Relaxed structures: R-3m NaInS2(10-14) on Pnma MoO3(100)

1 cell of NaInS2(10-14) on 2 of MoO3(100), with [1-210] along [010]; the film is strained by −1.2% and −3.2% in the plane and +1.7% along its normal. The learned potential PET-MAD placed the film on the substrate, for up to three pairs of terminations. DFT then relaxed up to 6 Å on each side of the interface, with the rest of the substrate held and the rest of the film rigid, and the same atoms of each slab alone.

The interface (7 In, 12 Mo, 7 Na, 36 O and 14 S atoms), relaxed in r2SCAN+rVV10:
76
Lattice="3.6869 0 0 0 7.8029 0 0 0 53.76" pbc="T T F"
O 0.919 0.112 7.173
O 0.919 4.014 7.173
Mo 0.919 0.282 8.829
Mo 0.919 4.184 8.829
O 0.918 2.015 9.045
O 0.918 5.917 9.045
O 2.762 3.886 9.37
O 2.762 7.787 9.37
O 0.917 0.001 11.207
O 0.917 3.903 11.207
O 2.76 1.88 11.507
O 2.76 5.781 11.507
Mo 2.764 3.609 11.735
Mo 2.764 7.51 11.735
O 2.765 3.767 13.399
O 2.765 7.669 13.399
O 0.922 1.817 13.994
O 0.922 5.718 13.994
Mo 0.922 1.651 15.66
Mo 0.922 5.553 15.66
O 0.922 3.819 15.883
O 0.922 7.721 15.883
O 2.765 1.95 16.191
O 2.765 5.852 16.191
O 0.922 1.951 18.011
O 0.922 5.853 18.011
O 2.765 0.082 18.319
O 2.765 3.984 18.319
Mo 2.765 2.25 18.542
Mo 2.765 6.152 18.542
O 2.765 2.085 20.208
O 2.765 5.986 20.208
O 0.922 0.134 20.802
O 0.922 4.035 20.802
Mo 0.922 0.294 22.465
Mo 0.922 4.195 22.464
O 0.922 2.028 22.687
O 0.922 5.929 22.688
O 2.766 0.012 23.012
O 2.766 3.904 23.011
O 0.921 3.888 24.819
O 0.922 7.799 24.837
O 2.765 5.778 25.116
O 2.765 1.873 25.187
Mo 2.765 3.615 25.346
Mo 2.765 7.509 25.358
O 2.765 3.837 27.01
O 2.766 7.631 27.036
S 0.928 1.744 29.266
Na 2.772 3.871 29.359
In 2.772 0.054 29.62
S 0.928 6.014 29.553
Na 0.929 2.057 32.162
In 0.929 5.935 32.211
S 2.772 7.772 32.236
S 2.772 4.126 32.325
S 0.929 5.935 34.931
Na 2.773 0.226 35.022
In 2.773 4.129 35.019
S 0.93 2.322 35.114
S 2.772 4.123 37.718
In 0.929 2.317 37.806
Na 0.93 6.217 37.809
S 2.774 0.51 37.901
S 0.929 2.312 40.504
In 2.773 0.505 40.593
Na 2.773 4.405 40.596
S 0.93 6.501 40.688
S 2.772 0.49 43.303
Na 0.929 2.554 43.432
S 2.774 4.65 43.362
In 0.93 6.498 43.396
In 2.773 4.523 45.928
S 0.93 6.372 46.072
Na 2.775 0.729 46.211
S 0.93 2.856 46.373

The strained slab of R-3m NaInS2(10-14) alone (7 In, 7 Na and 14 S atoms), relaxed in r2SCAN+rVV10:
28
Lattice="3.6869 0 0 0 7.8029 0 0 0 30.24" pbc="T T F"
S 0.936 1.766 6.557
Na 2.784 3.894 6.717
S 0.937 6.051 6.856
In 2.781 0.1 7.003
Na 0.935 2.064 9.497
In 0.935 5.925 9.533
S 2.778 4.129 9.627
S 2.779 7.771 9.565
S 0.935 5.919 12.241
Na 2.779 0.21 12.332
In 2.779 4.113 12.329
S 0.936 2.305 12.425
S 2.778 4.107 15.028
In 0.935 2.301 15.116
Na 0.935 6.201 15.119
S 2.78 0.494 15.212
S 0.935 2.295 17.815
In 2.779 0.489 17.903
Na 2.779 4.389 17.906
S 0.936 6.485 17.999
S 2.778 0.474 20.613
Na 0.935 2.538 20.743
S 2.78 4.633 20.672
In 0.936 6.482 20.707
In 2.779 4.507 23.238
S 0.935 6.356 23.382
Na 2.781 0.712 23.521
S 0.936 2.839 23.683
